Relaxed structures: I-42d AgAlSe2(110) on Cmcm SnSe(010)

3 cells of AgAlSe2(110) on 8 of SnSe(010), with [1-10] along [100]; the film is strained by +3.7% and +0.7% in the plane and −2.1% along its normal. The learned potential PET-MAD placed the film on the substrate, for up to three pairs of terminations. DFT then relaxed up to 6 Å on each side of the interface, with the rest of the substrate held and the rest of the film rigid, and the same atoms of each slab alone.

The interface (27 Ag, 27 Al, 118 Se and 64 Sn atoms), relaxed in r2SCAN+rVV10:
236
Lattice="0 8.5105 0 -16.9136 -4.2553 0 0 0 53.76" pbc="T T F"
Sn -15.993 -0.167 6.566
Sn -11.764 -0.167 6.566
Sn -7.536 -0.167 6.566
Sn -3.308 -0.167 6.566
Sn -15.993 4.089 6.566
Sn -11.764 4.089 6.566
Sn -7.536 4.089 6.566
Sn -3.308 4.089 6.566
Se -13.722 -2.199 6.812
Se -9.493 -2.199 6.812
Se -13.722 2.057 6.812
Se -9.493 2.057 6.812
Se -5.265 2.057 6.812
Se -1.036 2.057 6.812
Se -5.265 6.312 6.812
Se -1.036 6.312 6.812
Se -15.841 -0.076 9.267
Se -11.612 -0.076 9.267
Se -7.384 -0.076 9.267
Se -3.156 -0.076 9.267
Se -15.841 4.179 9.267
Se -11.612 4.179 9.267
Se -7.384 4.179 9.267
Se -3.156 4.179 9.267
Sn -13.894 -2.316 9.515
Sn -9.666 -2.316 9.515
Sn -13.894 1.939 9.515
Sn -9.666 1.94 9.515
Sn -5.438 1.94 9.515
Sn -1.209 1.939 9.515
Sn -5.438 6.195 9.515
Sn -1.209 6.195 9.515
Sn -15.857 -2.128 12.503
Sn -11.628 -2.128 12.503
Sn -15.857 2.128 12.503
Sn -11.628 2.128 12.503
Sn -7.4 2.128 12.503
Sn -3.171 2.128 12.503
Sn -7.4 6.383 12.503
Sn -3.171 6.383 12.503
Se -13.742 0 12.749
Se -9.514 0 12.749
Se -5.285 0 12.749
Se -1.057 0 12.749
Se -13.742 4.255 12.749
Se -9.514 4.255 12.749
Se -5.285 4.255 12.749
Se -1.057 4.255 12.749
Se -15.857 -2.128 15.209
Se -11.628 -2.128 15.209
Se -15.857 2.128 15.209
Se -11.628 2.128 15.209
Se -7.4 2.128 15.209
Se -3.171 2.128 15.209
Se -7.4 6.383 15.209
Se -3.171 6.383 15.209
Sn -13.742 0 15.455
Sn -9.514 0 15.455
Sn -5.285 0 15.455
Sn -1.057 0 15.455
Sn -13.742 4.255 15.455
Sn -9.514 4.255 15.455
Sn -5.285 4.255 15.455
Sn -1.057 4.255 15.455
Sn -15.857 0 18.372
Sn -11.628 0 18.372
Sn -7.4 0 18.372
Sn -3.171 0 18.372
Sn -15.857 4.255 18.372
Sn -11.628 4.255 18.372
Sn -7.4 4.255 18.372
Sn -3.171 4.255 18.372
Se -13.742 -2.128 18.618
Se -9.514 -2.128 18.618
Se -13.742 2.128 18.618
Se -9.514 2.128 18.618
Se -5.285 2.128 18.618
Se -1.057 2.128 18.618
Se -5.285 6.383 18.618
Se -1.057 6.383 18.618
Se -15.857 0 21.078
Se -11.628 0 21.078
Se -7.4 0 21.078
Se -3.171 0 21.078
Se -15.857 4.255 21.078
Se -11.628 4.255 21.078
Se -7.4 4.255 21.078
Se -3.171 4.255 21.078
Sn -13.742 -2.128 21.324
Sn -9.514 -2.128 21.324
Sn -13.742 2.128 21.324
Sn -9.514 2.128 21.324
Sn -5.285 2.128 21.324
Sn -1.057 2.128 21.324
Sn -5.285 6.383 21.324
Sn -1.057 6.383 21.324
Sn -7.381 -1.332 23.85
Sn -11.506 2.893 23.948
Sn -15.755 -1.516 24.246
Se -5.317 0.313 24.306
Sn -15.788 2.679 24.327
Sn -3.174 2.724 24.333
Sn -3.176 6.95 24.261
Sn -11.533 -1.529 24.518
Se -1.042 0.308 24.536
Se -9.528 4.58 24.522
Se -5.337 4.617 24.465
Se -1.015 4.556 24.458
Se -9.433 0.326 24.62
Se -13.66 0.357 24.632
Sn -7.419 2.738 24.585
Se -13.622 4.533 24.636
Se -15.84 -1.814 26.922
Se -15.85 2.446 27.006
Se -3.144 2.454 27.047
Se -3.142 6.736 26.974
Sn -1.05 0.483 27.241
Sn -5.136 4.727 27.225
Sn -0.999 4.73 27.199
Se -11.634 -1.795 27.283
Sn -5.168 0.414 27.252
Sn -13.83 0.399 27.382
Se -7.369 2.493 27.428
Sn -13.699 4.756 27.369
Sn -9.361 0.455 27.503
Sn -9.464 4.673 27.592
Se -11.643 2.468 27.651
Se -7.241 -1.789 28.041
Se -15.969 0.452 29.928
Se -4.679 0.346 30.032
Ag -6.036 2.619 30.04
Al -11.402 2.687 30.08
Ag -11.474 -1.689 30.162
Al -6.082 6.963 30.174
Se -15.801 -3.407 30.278
Se -10.089 4.604 30.303
Se -4.708 4.94 30.308
Se -10.204 0.622 30.402
Ag -16.905 2.773 30.573
Al -16.854 -1.387 30.953
Se -13.158 2.65 31.807
Se -7.502 -1.518 32.118
Se -1.999 2.697 32.052
Ag -14.622 0.331 32.157
Ag -3.333 0.34 32.249
Al -14.41 4.671 32.189
Al -3.296 4.748 32.218
Se -13.069 -1.836 32.338
Al -8.827 0.452 32.334
Se -7.419 2.401 32.366
Se -1.862 6.682 32.388
Ag -8.689 4.678 32.547
Se -15.893 -3.976 34.111
Ag -11.837 2.576 34.12
Se -10.335 0.34 34.2
Ag -0.42 2.547 34.221
Se -4.662 4.565 34.179
Al -11.674 -1.653 34.298
Al -6.043 2.598 34.301
Ag -6.016 6.848 34.291
Al -0.411 6.844 34.298
Se -15.951 0.606 34.442
Se -4.675 0.628 34.477
Se -10.392 4.835 34.512
Se -13.107 -1.51 36.223
Se -7.469 2.746 36.223
Se -1.831 7.001 36.223
Al -14.499 0.453 36.362
Ag -8.837 0.454 36.356
Al -3.224 0.453 36.362
Ag -14.475 4.71 36.356
Al -8.861 4.708 36.362
Ag -3.199 4.709 36.356
Se -7.475 -1.837 36.512
Se -13.113 2.418 36.512
Se -1.837 2.418 36.512
Se -15.934 0.293 38.282
Se -4.658 0.293 38.282
Se -10.296 4.548 38.282
Ag -11.656 -1.667 38.437
Al -11.68 2.581 38.432
Ag -6.018 2.588 38.437
Al -0.405 2.581 38.432
Al -6.043 6.836 38.432
Ag -0.381 6.843 38.437
Se -15.925 -3.636 38.572
Se -10.287 0.62 38.572
Se -4.649 4.875 38.572
Se -7.469 -1.51 40.358
Se -13.107 2.746 40.358
Se -1.831 2.746 40.358
Ag -14.475 0.454 40.49
Al -8.861 0.453 40.497
Ag -3.199 0.454 40.49
Al -14.499 4.708 40.497
Ag -8.837 4.71 40.49
Al -3.224 4.708 40.497
Se -13.113 -1.837 40.647
Se -7.475 2.418 40.647
Se -1.837 6.673 40.647
Se -15.953 -3.954 42.421
Se -10.315 0.302 42.421
Se -4.677 4.557 42.421
Al -11.697 -1.682 42.57
Ag -11.652 2.614 42.599
Al -6.059 2.573 42.57
Ag -0.376 2.614 42.599
Al -0.421 6.829 42.57
Ag -6.014 6.87 42.599
Se -15.904 0.641 42.695
Se -4.629 0.641 42.695
Se -10.267 4.896 42.695
Se -13.173 -1.527 44.451
Se -7.535 2.729 44.451
Se -1.898 6.984 44.451
Al -14.452 0.519 44.635
Al -3.176 0.519 44.635
Al -8.814 4.774 44.635
Ag -14.864 -3.658 44.836
Se -7.547 -1.675 44.781
Ag -9.226 0.598 44.836
Se -13.185 2.58 44.781
Se -1.91 2.58 44.781
Ag -3.589 4.853 44.836
Al -16.831 -1.793 46.071
Ag -11.155 -1.482 46.132
Al -11.193 2.462 46.071
Ag -16.793 2.773 46.132
Ag -5.518 2.773 46.132
Al -5.555 6.718 46.071
Se -15.822 0.301 46.562
Se -4.546 0.301 46.562
Se -10.184 4.557 46.562
Se -15.94 -3.563 47.207
Se -10.302 0.693 47.207
Se -4.664 4.948 47.207

The strained slab of I-42d AgAlSe2(110) alone (27 Ag, 27 Al and 54 Se atoms), relaxed in r2SCAN+rVV10:
108
Lattice="0 8.5105 0 -16.9136 -4.2553 0 0 0 30.72" pbc="T T F"
Se -15.93 0.233 6.577
Se -4.654 0.234 6.577
Se -10.292 4.489 6.577
Se -15.822 -3.633 7.218
Se -10.185 0.622 7.218
Se -4.547 4.877 7.218
Ag -11.151 -1.856 7.662
Al -16.831 -1.534 7.718
Ag -16.789 2.399 7.662
Ag -5.513 2.399 7.662
Al -11.193 2.721 7.718
Al -5.555 6.977 7.718
Ag -14.852 0.34 8.934
Ag -3.576 0.34 8.934
Ag -9.214 4.595 8.934
Se -7.545 -1.645 9.011
Se -13.183 2.611 9.011
Se -1.907 2.611 9.011
Al -8.818 0.414 9.155
Al -14.456 4.669 9.155
Al -3.18 4.669 9.155
Se -13.165 -1.805 9.345
Se -7.527 2.45 9.345
Se -1.889 6.705 9.345
Se -15.908 -3.978 11.09
Se -10.27 0.277 11.09
Se -4.632 4.532 11.09
Al -11.69 -1.663 11.231
Ag -11.653 2.559 11.205
Al -6.052 2.592 11.231
Ag -0.377 2.559 11.205
Ag -6.015 6.814 11.205
Al -0.414 6.847 11.231
Se -15.936 0.615 11.36
Se -4.66 0.615 11.36
Se -10.298 4.87 11.36
Se -13.104 -1.514 13.155
Se -7.466 2.741 13.155
Se -1.828 6.997 13.155
Al -14.496 0.449 13.294
Ag -8.834 0.45 13.288
Al -3.22 0.449 13.294
Ag -14.472 4.705 13.288
Al -8.858 4.704 13.294
Ag -3.196 4.705 13.288
Se -7.472 -1.841 13.445
Se -13.11 2.414 13.445
Se -1.834 2.414 13.445
Se -15.93 0.289 15.215
Se -4.654 0.289 15.215
Se -10.292 4.544 15.215
Ag -11.653 -1.672 15.37
Al -11.677 2.576 15.364
Ag -6.015 2.583 15.37
Al -0.401 2.576 15.364
Al -6.039 6.832 15.364
Ag -0.377 6.839 15.37
Se -15.921 -3.64 15.504
Se -10.283 0.615 15.504
Se -4.646 4.87 15.504
Se -7.466 -1.514 17.29
Se -13.104 2.741 17.29
Se -1.828 2.741 17.29
Ag -14.472 0.45 17.423
Al -8.858 0.449 17.429
Ag -3.196 0.45 17.423
Al -14.496 4.704 17.429
Ag -8.834 4.705 17.423
Al -3.22 4.704 17.429
Se -13.11 -1.841 17.58
Se -7.472 2.414 17.58
Se -1.834 6.669 17.58
Se -15.949 -3.958 19.354
Se -10.311 0.297 19.354
Se -4.673 4.553 19.354
Al -11.694 -1.686 19.502
Ag -11.648 2.61 19.532
Al -6.056 2.569 19.502
Ag -0.373 2.61 19.532
Al -0.418 6.824 19.502
Ag -6.011 6.865 19.532
Se -15.901 0.636 19.628
Se -4.625 0.636 19.628
Se -10.263 4.891 19.628
Se -13.17 -1.531 21.383
Se -7.532 2.724 21.383
Se -1.894 6.979 21.383
Al -14.448 0.514 21.567
Al -3.172 0.514 21.567
Al -8.81 4.769 21.567
Se -7.544 -1.679 21.713
Se -13.182 2.576 21.713
Se -1.906 2.576 21.713
Ag -14.861 -3.662 21.769
Ag -9.223 0.593 21.769
Ag -3.585 4.848 21.769
Al -16.828 -1.797 23.003
Al -11.19 2.458 23.003
Al -5.552 6.713 23.003
Ag -11.152 -1.486 23.065
Ag -16.79 2.769 23.065
Ag -5.514 2.769 23.065
Se -15.818 0.297 23.494
Se -4.542 0.297 23.494
Se -10.18 4.552 23.494
Se -15.936 -3.567 24.14
Se -10.298 0.688 24.14
Se -4.66 4.943 24.14
